Computed properties of NaKGeF6 (F-43m)

NaKGeF6 was built from NaTlGeF6 (F-43m; itself a randomly generated crystal) by replacing Tl by K.

How was it computed?
We optimised the atoms and lattice with plane-wave PBEsol in VASP, keeping the symmetry. We then ran G0W0@PBEsol (VASP) and r2SCAN (VASP) on the result. For comparison we relaxed it with the machine-learned potential PET-MAD-S 1.6.

Computing times, on virtual CPUs of a shared server
Method | k-points | One run
PBEsol (VASP) | 5×5×5 | not given
r2SCAN (VASP) | 5×5×5 | not given
HSE06@PBE (GPAW) | 3×3×3 | 2.2 min on 2 CPUs
G0W0@PBEsol (VASP) | 2×2×2 | not given
PET-MAD-S 1.6 | n/a | under 1 s on 1 CPU
One run is the wall time to compute the 9-atom cell from scratch, at fixed geometry with those k-points, plus any analysis of its bands, orbitals and charges, which differs between methods.

The G0W0@PBEsol gap is rough, as its k-mesh is coarse.

Where are the atoms?
Cubic, F-43m (No. 216), with a = 8.159 Å
F 24g (0.027, 1/4, 3/4)
Na 4c (1/4, 1/4, 1/4)
Ge 4d (1/4, 1/4, 3/4)
K 4b (0, 0, 1/2)

What does the calculation predict?
Band gap (eV): PBEsol gives 5.95, G0W0@PBEsol gives 10.75, r2SCAN gives 6.92
Formation energy (eV/atom): PBEsol gives −2.741, PET-MAD-S 1.6 gives −2.972
Volume per atom (Å³): PBEsol gives 15.08, PET-MAD-S 1.6 gives 14.73
Bulk modulus (GPa): PET-MAD-S 1.6 gives 39
Harmonic-mean electron mass (m_e): PBEsol gives 0.661, r2SCAN gives 0.676
Highest TO phonon at Γ (cm⁻¹): PBEsol gives 606, PET-MAD-S 1.6 gives 621

In PBEsol the gap is direct; the valence edge is mainly F p; the conduction edge is mainly Ge s and F p.

What is known of its stability?
At 0 K, PBEsol finds no imaginary vibration at the zone centre.